Relaxed structures from a DFT study of a Si dangling bond (backed by two Ge and one O) near the interface of HfO2/SiO2 on Si0.75Ge0.25(001) strained to Si

They can include metastable forms and reference structures, such as a clean host or a free molecule. Learned potentials proposed many of the starting structures, and made any amorphous part.

A reaction's end (Ge22H6Hf33NO130Si100, net moment 1 μB), relaxed in r2SCAN under constraints:
292
Lattice="10.8885 0 0 0 10.8885 0 1.0626 -0.3853 38.1647" pbc="T T T"
O 2.846 2.745 0.074
O 8.288 8.13 0.128
Si 4.042 3.853 0.225
Si 4.02 9.322 0.167
Si 9.466 9.253 0.208
Si 1.582 1.745 0.316
Si 1.934 6.987 0.298
Si 7.198 6.959 0.403
Si 7.506 1.801 0.48
Si 9.143 3.567 0.483
Ge 2.823 0.02 1.467
Si 0.218 8.109 1.507
Si 8.502 0.04 1.629
Si 5.672 2.759 1.6
Si 3.047 5.476 1.645
Ge 5.555 8.17 1.577
Ge 8.294 5.373 1.736
Ge 0.059 2.739 1.764
Si 4.279 1.341 2.9
Si 1.518 9.504 2.939
Ge 6.989 9.597 2.939
Ge 1.542 4.187 3.005
Si 9.787 6.772 2.971
Si 6.903 4.075 3.131
Si 4.317 6.8 3.086
Si 9.753 1.279 3.169
Ge 2.921 2.7 4.34
Ge 8.372 8.147 4.334
Si 5.595 0.023 4.354
Si 8.333 2.699 4.423
Si 0.187 5.49 4.436
Si 2.898 8.187 4.355
Si 0.254 10.825 4.448
Si 5.632 5.464 4.496
Si 6.958 1.349 5.74
Si 1.554 6.841 5.746
Si 1.575 1.346 5.794
Si 4.243 4.085 5.763
Si 9.719 4.079 5.778
Si 7.022 6.815 5.816
Si 4.271 9.533 5.757
Si 9.727 9.504 5.753
Ge 8.344 -0.013 7.122
Ge 5.598 2.704 7.132
Ge 2.893 5.462 7.147
Si 2.952 0.025 7.158
Si 11.085 2.714 7.151
Si 8.393 5.459 7.164
Ge 11.052 8.134 7.158
Si 5.64 8.18 7.157
Si 9.721 1.354 8.517
Si 1.529 4.089 8.54
Ge 6.983 4.104 8.533
Si 4.301 6.802 8.536
Ge 1.553 9.551 8.534
Si 4.278 1.358 8.577
Si 9.709 6.785 8.591
Si 6.996 9.521 8.552
Si 5.677 0.015 9.925
Si 11.022 -0.013 9.904
Ge 8.344 2.685 9.942
Si 2.934 2.779 9.895
Si 11.081 5.432 9.942
Si 5.617 5.454 9.938
Ge 2.946 8.158 9.947
Si 8.346 8.169 9.938
Si 1.538 1.381 11.128
Si 9.687 4.098 11.281
Si 1.547 6.791 11.322
Si 6.971 6.813 11.285
Si 4.358 9.547 11.28
Si 9.681 9.529 11.348
Si 6.987 1.328 11.392
Si 4.295 4.099 11.353
Ge 2.943 0.091 12.504
Ge 11.042 2.644 12.545
Si 2.962 5.519 12.701
Ge 8.319 5.458 12.694
Ge 5.667 8.175 12.745
Si 11.082 8.165 12.678
Si 8.323 -0.039 12.795
Si 5.647 2.717 12.759
Ge 1.55 4.057 13.886
Si 1.631 9.58 13.875
Si 4.273 1.315 14.074
Si 9.754 1.303 14.067
Si 9.73 6.833 14.078
Si 6.969 4.084 14.166
Si 4.222 6.896 14.186
Ge 7.021 9.507 14.348
Si 2.629 2.489 15.234
Si 10.905 5.196 15.234
Si 0.532 0.161 15.301
Si 8.697 2.95 15.328
Si 3.244 8.756 15.356
Si 5.04 10.402 15.399
Si 5.824 5.743 15.452
Si 8.243 7.817 15.63
O 1.556 1.36 15.741
O 9.803 4.086 15.8
O 7.052 6.734 15.885
H 0.785 5.806 16.339
O 3.057 3.288 16.579
O 8.171 2.174 16.669
O 11.174 10.232 16.708
H 5.28 -0.052 16.806
O 2.461 8.639 16.827
O 5.101 5.404 16.875
O 8.888 8.056 17.125
Si 1.262 9.352 17.685
O 6.477 3.551 18.036
Si 2.589 3.364 18.127
Si 7.855 2.707 18.167
O 1.066 3.962 18.238
O 10.027 5.893 18.165
Si 5.311 4.644 18.279
Si 9.777 7.482 18.368
O 11.208 8.236 18.382
O 2.678 1.885 18.747
O 9.226 3.451 18.656
O 3.826 4.201 18.795
Si 10.5 4.475 18.816
O 1.947 10.254 18.841
O 7.433 1.502 19.134
O 5.944 5.566 19.452
Si 2.057 0.744 19.692
O 8.997 7.727 19.797
O 0.558 1.269 20.056
O 6.658 10.068 20.148
Si 7.522 0.544 20.421
O 10.725 4.722 20.387
O 9.119 0.255 20.6
O 2.92 0.558 21.04
Si 6.385 5.183 20.967
Si 10.381 1.027 21.222
O 7.83 4.524 21.235
Si 9.194 7.984 21.391
Hf 5.995 8.795 21.481
O 5.283 4.151 21.599
O 6.383 6.655 21.671
O 10.366 8.946 21.744
O 7.069 1.207 21.814
O 3.248 5.749 21.826
Hf 9.713 4.457 21.997
O 4.143 8.223 22.036
O 10.024 2.411 22.066
O 9.319 6.574 22.245
O 7.856 8.567 22.22
O 2.852 3.132 22.328
O 1.546 7.689 22.313
Si 3.887 4.357 22.355
O 11.033 0.272 22.503
Si 3.01 7.178 22.531
O 5.388 10.271 22.745
Hf 3.145 1.025 22.951
O 11.288 4.805 23.309
Hf 0.689 9.226 23.287
Hf 7.579 6.632 23.499
O 2.58 9.947 23.453
Hf 6.576 0.842 23.705
O 4.899 1.949 23.748
O 1.587 1.805 23.895
O 3.837 4.593 24.013
O 6.467 5.003 23.984
Hf 10.431 1.533 24.126
O 8.856 4.856 24.114
O 8.405 1.974 24.172
O 3.344 7.201 24.206
O 5.876 7.61 24.2
Hf 1.842 3.82 24.337
Hf 4.433 9.188 24.294
O 11.456 7.822 24.822
Hf 10.424 6.025 24.899
O 10.633 10.595 24.9
O 8.723 7.444 24.955
Hf 5.037 5.917 25.148
O 6.215 10.14 25.062
O 3.712 0.327 25.222
Hf 7.496 3.599 25.178
O 10.998 3.064 25.423
O 1.377 5.473 25.626
O 6.576 1.666 25.711
Hf 4.538 2.19 25.885
O 2.713 3.003 26.062
O 5.581 4.005 26.096
Hf 2.151 7.31 26.17
O 3.712 8.763 26.192
O 6.693 6.267 26.491
O 3.755 6.019 26.668
O 8.597 9.761 26.689
O 9.789 5.989 26.773
Hf 6.812 -0.259 26.931
O 1.456 0.767 27.02
Hf 8.293 7.579 26.955
O 1.279 9.114 27.03
Hf 10.517 10.412 26.954
O 7.99 3.753 27.069
Hf 3.02 10.464 27.072
O 9.921 1.445 27.195
Hf 0.94 2.708 27.325
O 4.687 0.884 27.517
O 6.489 8.81 27.738
Hf 6.506 4.913 28.063
O 1.933 6.891 28.223
O 9.973 7.941 28.183
O 7.263 1.125 28.357
O 10.388 3.909 28.363
Hf 8.872 2.492 28.534
O 2.243 3.786 28.481
O 4.902 3.664 28.629
Hf 3.377 5.469 28.65
O 8.028 6.162 28.712
Hf 9.963 5.854 28.916
O 5.219 6.389 29.018
O 2.794 9.684 29.027
O 10.622 10.329 29.037
Hf 0.84 8.509 29.137
Hf 5.59 1.864 29.372
O 0.927 1.869 29.505
O 7.3 3.467 29.567
Hf 5.756 8.329 29.582
O 5.399 10.48 29.827
O 3.723 1.496 30.068
O 11.081 6.944 30.277
O 9.278 1.879 30.432
Hf 2.36 2.973 30.366
O 2.889 5.131 30.535
O 7.397 8.202 30.52
Hf 10.903 0.495 30.74
Hf 3.594 10.34 30.699
O 9.542 4.673 30.893
O 0.952 9.375 31.039
O 4.437 8.488 31.124
O 5.863 2.478 31.403
Hf 7.935 3.242 31.55
O 1.932 0.881 31.762
O 1.065 3.698 31.812
Si 10.591 4.517 32.106
Si 7.738 8.399 32.088
O 3.529 3.41 32.212
O 7.05 4.914 32.226
O 9.206 7.856 32.347
Hf 11.206 7.883 32.306
O 9.898 0.096 32.443
O 2.41 7.249 32.471
O 7.481 9.948 32.462
Hf 2.541 5.23 32.61
Si 4.832 2.598 32.666
O 7.823 1.708 32.796
O 11.245 5.829 32.768
O 6.543 7.575 32.909
O 3.16 9.845 32.871
O 4.24 1.126 33.048
Si 8.419 0.243 33.072
Si 2.725 0.487 33.148
O 4.719 5.975 33.138
O 9.758 3.602 33.204
Si 6.37 5.938 33.24
Hf 4.087 8.009 33.254
O 5.442 3.308 34.007
O 11.189 8.707 34.115
O 1.897 0.795 34.463
O 2.373 5.112 34.575
O 8.259 0.065 34.702
O 7.165 5.811 34.661
Si 9.972 3.451 34.861
O 3.306 7.52 35.022
H 5.142 9.087 35.075
O 11.485 2.892 35.218
O 8.769 2.531 35.402
O 9.632 4.927 35.409
O 9.198 7.484 35.403
O 3.477 2.535 35.488
Si 5.1 2.798 35.527
Si 10.721 8.11 35.526
Si 1.935 1.974 35.58
Si 8.466 6.051 35.608
Si 2.337 6.348 35.612
Si 7.81 1.257 35.693
O 6.18 1.553 35.679
O 11.723 6.895 35.895
H 6.711 9.232 36.6
H 5.692 10.512 36.64
O 5.436 3.784 36.785
O 10.805 9.181 36.779
N 5.757 9.512 36.807
O 1.832 1.28 37.041
O 2.737 5.768 37.087
O 7.856 5.956 37.113
O 8.128 0.772 37.195
H 10.7 3.627 37.333
O 3.961 7.824 37.962

A reaction's end (Ge22H6Hf33NO130Si100, net moment 1 μB), relaxed in r2SCAN:
292
Lattice="10.8885 0 0 0 10.8885 0 1.0626 -0.3853 38.1647" pbc="T T T"
O 2.854 2.751 0.04
O 8.287 8.162 0.09
Si 4.049 3.861 0.241
Si 9.478 9.275 0.216
Si 1.586 1.769 0.335
Si 1.975 7.033 0.343
Si 7.228 6.973 0.412
Si 7.502 1.8 0.516
Si 9.134 3.548 0.503
Si 4.025 9.332 0.493
Si 0.228 8.129 1.51
Ge 2.798 0.101 1.585
Si 8.53 0.057 1.634
Si 5.679 2.781 1.606
Ge 8.307 5.38 1.736
Si 3.069 5.491 1.656
Ge 5.638 8.14 1.695
Ge 0.065 2.752 1.777
Si 4.308 1.395 2.957
Ge 1.557 4.203 3.018
Si 9.803 6.782 2.974
Si 1.507 9.506 2.986
Ge 7.048 9.628 2.998
Si 6.909 4.092 3.138
Si 4.321 6.789 3.141
Si 9.768 1.289 3.184
Si 5.615 0.045 4.378
Ge 2.935 2.735 4.369
Si 8.343 2.71 4.396
Si 0.196 5.505 4.44
Si 2.907 8.198 4.365
Ge 8.413 8.152 4.359
Si 0.264 -0.043 4.465
Si 5.653 5.475 4.515
Si 6.983 1.377 5.746
Si 1.59 1.364 5.806
Si 4.263 4.108 5.788
Si 9.722 4.086 5.77
Si 7.039 6.832 5.827
Si 1.564 6.854 5.754
Si 4.281 9.547 5.764
Si 9.751 9.52 5.775
Ge 8.359 0.006 7.124
Si 0.205 2.729 7.146
Ge 5.615 2.717 7.138
Si 2.967 0.043 7.16
Ge 2.907 5.484 7.154
Si 8.41 5.472 7.16
Ge 11.072 8.147 7.169
Si 5.654 8.194 7.155
Si 9.735 1.371 8.517
Si 1.539 4.105 8.536
Ge 6.999 4.123 8.534
Si 4.315 6.821 8.538
Si 7.007 9.538 8.549
Ge 1.572 9.568 8.539
Si 4.294 1.371 8.578
Si 9.722 6.798 8.591
Si 5.692 0.03 9.923
Si 11.034 0.004 9.901
Ge 8.358 2.7 9.939
Si 2.945 2.793 9.888
Si 11.094 5.448 9.939
Si 5.63 5.471 9.935
Ge 2.963 8.174 9.95
Si 8.358 8.185 9.93
Si 1.551 1.397 11.124
Si 4.306 4.114 11.347
Si 9.701 4.114 11.277
Si 1.559 6.805 11.32
Si 6.983 6.832 11.279
Si 9.693 9.544 11.342
Si 4.374 9.563 11.28
Si 7 1.344 11.388
Ge 2.956 0.107 12.5
Ge 11.055 2.66 12.539
Si 2.974 5.532 12.697
Ge 8.332 5.476 12.684
Ge 5.68 8.19 12.743
Si 11.092 8.18 12.673
Si 8.334 -0.024 12.791
Si 5.657 2.731 12.752
Ge 1.56 4.071 13.883
Si 1.642 9.595 13.869
Si 4.284 1.33 14.07
Si 9.765 1.319 14.061
Si 9.74 6.849 14.074
Si 6.981 4.102 14.151
Si 4.234 6.908 14.182
Ge 7.031 9.524 14.345
Si 2.637 2.499 15.227
Si 10.914 5.21 15.229
Si 0.542 0.175 15.294
Si 8.707 2.97 15.315
Si 3.253 8.767 15.347
Si 5.838 5.754 15.442
Si 5.048 10.416 15.395
Si 8.248 7.832 15.622
O 1.567 1.372 15.747
O 9.812 4.101 15.805
O 7.059 6.748 15.891
H 0.79 5.82 16.338
O 3.066 3.297 16.578
O 8.165 2.199 16.656
O 11.181 10.243 16.704
H 5.284 -0.041 16.805
O 2.468 8.644 16.822
O 5.121 5.395 16.868
O 8.892 8.07 17.126
Si 1.268 9.358 17.672
Si 2.591 3.376 18.119
O 6.466 3.534 18.077
Si 7.857 2.708 18.157
O 1.065 3.968 18.235
O 10.028 5.904 18.169
Si 5.309 4.646 18.275
Si 9.782 7.495 18.359
O 11.213 8.248 18.383
O 9.222 3.46 18.659
O 2.68 1.9 18.751
O 3.82 4.218 18.795
Si 10.499 4.481 18.804
O 1.953 10.259 18.834
O 7.467 1.48 19.113
O 5.94 5.574 19.45
Si 2.056 0.75 19.676
O 9.003 7.734 19.797
O 11.442 1.268 20.047
O 6.661 10.065 20.143
Si 7.527 0.541 20.409
O 10.724 4.721 20.381
O 9.118 0.241 20.622
O 2.914 0.562 21.032
Si 6.377 5.179 20.96
Si 10.386 1.023 21.217
O 7.823 4.526 21.243
Si 9.19 7.982 21.39
Hf 5.993 8.788 21.463
O 5.276 4.146 21.595
O 6.37 6.648 21.674
O 7.059 1.214 21.795
O 3.244 5.748 21.829
O 10.354 8.947 21.766
Hf 9.711 4.455 21.982
O 10.026 2.407 22.065
O 4.143 8.222 22.062
O 9.317 6.57 22.245
O 7.845 8.557 22.215
O 2.84 3.134 22.326
O 1.542 7.688 22.318
Si 3.881 4.354 22.35
O 11.052 0.275 22.498
Si 3.006 7.173 22.538
O 5.393 10.263 22.732
Hf 3.132 1.024 22.937
O 11.283 4.805 23.309
Hf 0.688 9.227 23.291
Hf 7.571 6.62 23.49
O 2.581 9.947 23.454
Hf 6.569 0.843 23.682
O 4.889 1.943 23.737
O 1.585 1.807 23.901
O 3.834 4.584 24.012
O 6.46 4.993 23.986
Hf 10.429 1.533 24.114
O 8.851 4.853 24.116
O 8.401 1.971 24.166
O 3.336 7.191 24.214
O 5.872 7.599 24.211
Hf 1.838 3.82 24.333
Hf 4.435 9.18 24.282
O 11.454 7.82 24.827
Hf 10.421 6.024 24.891
O 8.719 7.441 24.947
O 10.629 10.596 24.897
O 6.214 10.139 25.046
Hf 5.029 5.909 25.148
O 3.708 0.326 25.226
Hf 7.497 3.595 25.174
O 10.99 3.063 25.421
O 1.369 5.47 25.63
O 6.57 1.661 25.7
Hf 4.53 2.188 25.872
O 2.707 3.004 26.064
O 5.58 3.999 26.099
Hf 2.148 7.306 26.173
O 3.707 8.761 26.19
O 6.69 6.263 26.49
O 3.75 6.01 26.676
O 8.598 9.758 26.682
O 9.779 5.986 26.769
Hf 6.817 -0.249 26.905
Hf 8.292 7.574 26.938
Hf 10.517 10.412 26.949
O 1.448 0.767 27.017
O 1.273 9.11 27.033
O 7.987 3.745 27.07
Hf 3.015 10.465 27.062
O 9.917 1.443 27.198
Hf 0.93 2.707 27.314
O 4.681 0.889 27.515
O 6.483 8.813 27.709
Hf 6.5 4.906 28.053
O 1.934 6.892 28.237
O 9.965 7.933 28.183
O 7.256 1.125 28.348
O 10.381 3.902 28.365
Hf 8.868 2.484 28.538
O 2.229 3.779 28.487
O 4.893 3.667 28.626
Hf 3.37 5.46 28.659
O 8.014 6.161 28.713
Hf 9.946 5.844 28.909
O 5.214 6.383 29.011
O 2.759 9.711 29.03
O 10.608 10.323 29.038
Hf 0.822 8.5 29.14
Hf 5.588 1.874 29.359
O 0.909 1.856 29.521
Hf 5.759 8.323 29.535
O 7.288 3.456 29.566
O 5.4 10.476 29.822
O 3.719 1.499 30.058
O 11.056 6.924 30.279
O 9.259 1.863 30.438
Hf 2.345 2.956 30.365
O 7.374 8.211 30.521
O 2.894 5.1 30.551
Hf 10.884 0.476 30.748
Hf 3.597 10.358 30.675
O 9.529 4.646 30.903
O 4.39 8.455 31.036
O 0.901 9.347 31.053
O 5.841 2.492 31.402
Hf 7.918 3.227 31.554
O 1.941 0.837 31.762
O 1.043 3.668 31.826
Si 10.562 4.485 32.124
Si 7.699 8.4 32.09
O 3.491 3.362 32.243
O 7.073 4.919 32.23
Hf 11.146 7.854 32.304
O 9.866 0.088 32.45
O 2.375 7.195 32.43
O 9.154 7.829 32.363
O 7.448 9.943 32.483
Hf 2.495 5.161 32.625
Si 4.826 2.585 32.68
O 7.79 1.699 32.805
O 11.222 5.795 32.792
O 6.484 7.586 32.904
O 3.213 9.821 32.86
Si 8.393 0.239 33.09
Si 2.741 0.458 33.149
O 4.257 1.099 33.05
O 4.723 5.927 33.084
Hf 4.05 7.926 33.075
O 9.739 3.573 33.226
Si 6.371 5.929 33.239
O 5.445 3.296 34.014
O 11.178 8.734 34.082
O 1.918 0.762 34.467
O 2.477 5.215 34.584
O 8.226 0.053 34.719
O 7.184 5.85 34.653
Si 9.967 3.426 34.888
O 3.489 7.627 34.995
O 11.495 2.872 35.205
O 8.768 2.502 35.432
O 9.631 4.907 35.425
O 9.266 7.465 35.398
O 3.468 2.538 35.47
Si 5.092 2.795 35.544
Si 10.767 8.146 35.522
Si 1.94 1.947 35.588
Si 8.488 6.057 35.619
Si 2.48 6.466 35.606
Si 7.792 1.241 35.731
O 6.152 1.522 35.688
O 11.856 6.998 35.848
H 5.224 8.955 36.277
H 5.678 10.491 36.743
O 5.447 3.784 36.785
O 10.821 9.208 36.775
H 6.765 9.269 36.817
O 1.854 1.25 37.043
N 5.778 9.493 36.95
O 2.86 5.883 37.074
O 7.85 6.001 37.109
O 8.069 0.733 37.231
H 10.697 3.61 37.351
O 4.019 7.896 38.037

A reaction's end (Ge22H6Hf33NO130Si100, net moment 1 μB), relaxed in r2SCAN:
292
Lattice="10.8885 0 0 0 10.8885 0 1.0626 -0.3853 38.1647" pbc="T T T"
O 2.85 2.748 0.023
O 8.283 8.157 0.075
Si 4.045 3.857 0.225
Si 9.474 9.27 0.201
Si 1.583 1.765 0.319
Si 1.972 7.029 0.327
Si 7.224 6.968 0.397
Si 7.499 1.797 0.501
Si 9.13 3.544 0.488
Si 4.023 9.327 0.476
Si 0.225 8.126 1.494
Ge 2.796 0.096 1.569
Si 8.526 0.053 1.619
Si 5.675 2.778 1.59
Si 3.065 5.487 1.64
Ge 8.304 5.376 1.721
Ge 5.634 8.136 1.68
Ge 0.062 2.748 1.761
Si 4.304 1.391 2.941
Ge 1.553 4.199 3.002
Si 9.8 6.779 2.958
Si 1.504 9.502 2.97
Ge 7.045 9.624 2.983
Si 6.905 4.088 3.123
Si 4.316 6.785 3.125
Si 9.765 1.285 3.169
Ge 8.41 8.148 4.344
Si 2.903 8.194 4.349
Si 5.611 0.041 4.363
Ge 2.931 2.731 4.354
Si 8.338 2.706 4.38
Si 0.192 5.501 4.425
Si 0.26 10.841 4.449
Si 5.649 5.471 4.499
Si 6.979 1.373 5.731
Si 1.56 6.85 5.739
Si 4.277 9.543 5.748
Si 1.586 1.36 5.79
Si 4.26 4.104 5.772
Si 9.718 4.082 5.755
Si 7.035 6.828 5.811
Si 9.748 9.516 5.76
Si 2.963 0.039 7.144
Ge 8.355 0.001 7.108
Si 0.201 2.725 7.13
Ge 5.611 2.713 7.122
Ge 2.903 5.48 7.138
Si 8.406 5.468 7.144
Si 5.65 8.19 7.14
Ge 11.068 8.143 7.153
Si 9.731 1.367 8.502
Si 1.535 4.1 8.52
Ge 6.995 4.119 8.518
Si 4.311 6.817 8.523
Si 7.003 9.534 8.534
Ge 1.568 9.564 8.524
Si 4.29 1.368 8.563
Si 9.718 6.794 8.575
Si 5.688 0.026 9.907
Si 11.03 0 9.886
Ge 8.354 2.696 9.924
Si 2.941 2.789 9.872
Si 11.09 5.443 9.923
Si 5.626 5.467 9.92
Ge 2.959 8.17 9.934
Si 8.354 8.181 9.915
Si 1.547 1.393 11.109
Si 4.302 4.11 11.332
Si 9.697 4.11 11.262
Si 1.555 6.801 11.304
Si 6.979 6.827 11.264
Si 9.688 9.54 11.327
Si 4.37 9.559 11.265
Si 6.996 1.34 11.373
Ge 2.952 0.103 12.485
Ge 11.051 2.656 12.524
Si 5.653 2.727 12.737
Si 2.97 5.528 12.681
Ge 8.328 5.472 12.669
Ge 5.676 8.186 12.727
Si 11.088 8.176 12.658
Si 8.331 -0.028 12.776
Ge 1.556 4.067 13.868
Si 1.638 9.591 13.854
Si 9.762 1.315 14.046
Si 4.28 1.326 14.055
Si 6.978 4.098 14.137
Si 9.736 6.845 14.059
Si 4.23 6.904 14.166
Ge 7.027 9.52 14.33
Si 2.633 2.495 15.212
Si 10.91 5.206 15.214
Si 0.539 0.171 15.279
Si 8.704 2.965 15.3
Si 3.249 8.763 15.332
Si 5.834 5.752 15.427
Si 5.045 10.412 15.38
Si 8.244 7.828 15.607
O 1.563 1.368 15.732
O 9.808 4.097 15.79
O 7.055 6.744 15.877
H 0.786 5.816 16.324
O 8.164 2.193 16.642
O 3.062 3.293 16.564
O 11.177 10.239 16.689
H 5.281 -0.046 16.79
O 2.464 8.64 16.807
O 5.115 5.395 16.853
O 8.888 8.066 17.11
Si 1.264 9.355 17.657
Si 7.854 2.706 18.142
Si 2.588 3.372 18.104
O 6.465 3.535 18.054
O 1.062 3.965 18.221
O 10.025 5.901 18.155
Si 5.306 4.643 18.258
Si 9.778 7.491 18.344
O 11.21 8.245 18.368
O 9.219 3.456 18.644
O 2.677 1.897 18.737
O 3.819 4.213 18.78
Si 10.496 4.478 18.79
O 1.95 10.256 18.819
O 7.46 1.482 19.101
O 5.937 5.57 19.435
Si 2.053 0.746 19.662
O 8.999 7.731 19.782
O 11.438 1.264 20.032
O 6.656 10.063 20.128
Si 7.522 0.539 20.394
O 10.72 4.718 20.367
O 9.114 0.24 20.607
Si 6.373 5.175 20.945
O 2.91 0.558 21.018
Si 10.382 1.02 21.202
O 7.818 4.522 21.229
Si 9.186 7.979 21.375
Hf 5.988 8.785 21.448
O 5.272 4.142 21.58
O 6.365 6.645 21.659
O 7.054 1.211 21.782
O 3.24 5.745 21.814
O 10.349 8.944 21.751
Hf 9.707 4.452 21.967
O 4.139 8.218 22.047
O 10.022 2.403 22.05
O 9.313 6.567 22.23
O 7.84 8.554 22.2
O 2.835 3.13 22.311
Si 3.877 4.35 22.335
O 1.538 7.684 22.303
O 11.047 0.272 22.483
Si 3.001 7.17 22.523
O 5.388 10.259 22.717
Hf 3.128 1.02 22.923
O 11.279 4.802 23.294
Hf 0.684 9.223 23.275
O 2.577 9.943 23.439
Hf 7.566 6.617 23.475
Hf 6.565 0.839 23.668
O 4.885 1.939 23.723
O 1.581 1.803 23.886
O 3.83 4.581 23.997
O 6.456 4.989 23.971
Hf 10.424 1.529 24.099
O 8.846 4.85 24.101
O 8.396 1.967 24.151
O 3.332 7.187 24.199
O 5.868 7.595 24.196
Hf 1.833 3.817 24.318
Hf 4.431 9.176 24.267
O 11.45 7.816 24.812
Hf 10.417 6.02 24.876
O 8.715 7.437 24.931
O 10.625 10.592 24.881
O 6.209 10.135 25.032
Hf 5.025 5.906 25.133
O 3.703 0.323 25.211
Hf 7.493 3.591 25.159
O 10.985 3.06 25.406
O 1.365 5.466 25.616
O 6.566 1.658 25.686
Hf 4.526 2.184 25.858
O 2.703 3 26.049
O 5.576 3.996 26.084
Hf 2.143 7.303 26.158
O 3.702 8.758 26.175
O 6.686 6.259 26.475
O 3.746 6.006 26.66
O 8.594 9.755 26.667
O 9.774 5.982 26.754
Hf 6.812 -0.253 26.89
Hf 8.287 7.57 26.923
Hf 10.512 10.408 26.934
O 1.443 0.763 27.002
O 1.268 9.106 27.018
Hf 3.01 10.461 27.047
O 7.983 3.741 27.055
O 9.912 1.439 27.183
Hf 0.926 2.703 27.299
O 4.677 0.884 27.5
O 6.479 8.809 27.695
Hf 6.496 4.902 28.037
O 1.929 6.888 28.222
O 9.96 7.929 28.168
O 7.251 1.121 28.333
O 10.376 3.899 28.35
Hf 8.863 2.481 28.523
O 2.224 3.776 28.472
O 4.889 3.662 28.61
Hf 3.365 5.456 28.644
O 8.009 6.157 28.698
Hf 9.942 5.84 28.894
O 5.21 6.379 28.996
O 2.754 9.707 29.015
O 10.604 10.319 29.023
Hf 0.817 8.496 29.125
Hf 5.584 1.87 29.344
O 0.905 1.852 29.506
Hf 5.755 8.318 29.52
O 7.283 3.452 29.551
O 5.396 10.471 29.806
O 3.715 1.495 30.043
Hf 2.34 2.952 30.349
O 11.051 6.92 30.264
O 9.255 1.859 30.423
O 2.89 5.096 30.535
O 7.369 8.207 30.506
Hf 10.88 0.472 30.733
Hf 3.592 10.353 30.66
O 9.524 4.642 30.887
O 4.385 8.45 31.02
O 0.896 9.343 31.038
O 5.836 2.488 31.386
Hf 7.913 3.223 31.539
O 1.937 0.833 31.747
O 1.038 3.664 31.81
Si 10.558 4.481 32.109
Si 7.695 8.395 32.075
O 3.486 3.358 32.228
O 7.069 4.915 32.215
O 9.149 7.824 32.348
Hf 11.142 7.85 32.288
O 9.861 0.084 32.435
O 2.37 7.191 32.414
O 7.443 9.938 32.47
Hf 2.489 5.156 32.609
Si 4.821 2.581 32.665
O 7.785 1.694 32.789
O 11.217 5.791 32.776
O 3.208 9.816 32.845
O 6.479 7.582 32.89
O 4.252 1.095 33.035
Si 8.388 0.235 33.075
Si 2.737 0.454 33.134
O 4.718 5.922 33.069
Hf 4.044 7.922 33.059
O 9.734 3.567 33.21
Si 6.366 5.924 33.225
O 5.44 3.292 33.999
O 11.173 8.729 34.067
O 1.913 0.758 34.452
O 2.472 5.21 34.568
O 7.179 5.846 34.639
O 8.221 0.05 34.704
Si 9.963 3.422 34.872
O 3.483 7.623 34.98
O 11.49 2.867 35.19
O 8.761 2.5 35.415
O 9.627 4.904 35.408
O 9.26 7.461 35.383
O 3.464 2.535 35.455
Si 5.088 2.791 35.528
Si 10.761 8.141 35.507
Si 1.936 1.943 35.572
Si 8.483 6.053 35.604
Si 2.474 6.462 35.591
Si 7.787 1.238 35.717
O 6.147 1.518 35.673
O 11.849 6.992 35.832
H 5.226 8.945 36.258
H 5.662 10.485 36.72
O 5.442 3.781 36.769
O 10.816 9.204 36.759
H 6.764 9.277 36.8
N 5.774 9.489 36.932
O 1.85 1.247 37.028
O 2.855 5.88 37.058
O 7.846 5.995 37.095
O 8.065 0.73 37.216
H 10.693 3.607 37.336
O 4.016 7.891 38.02
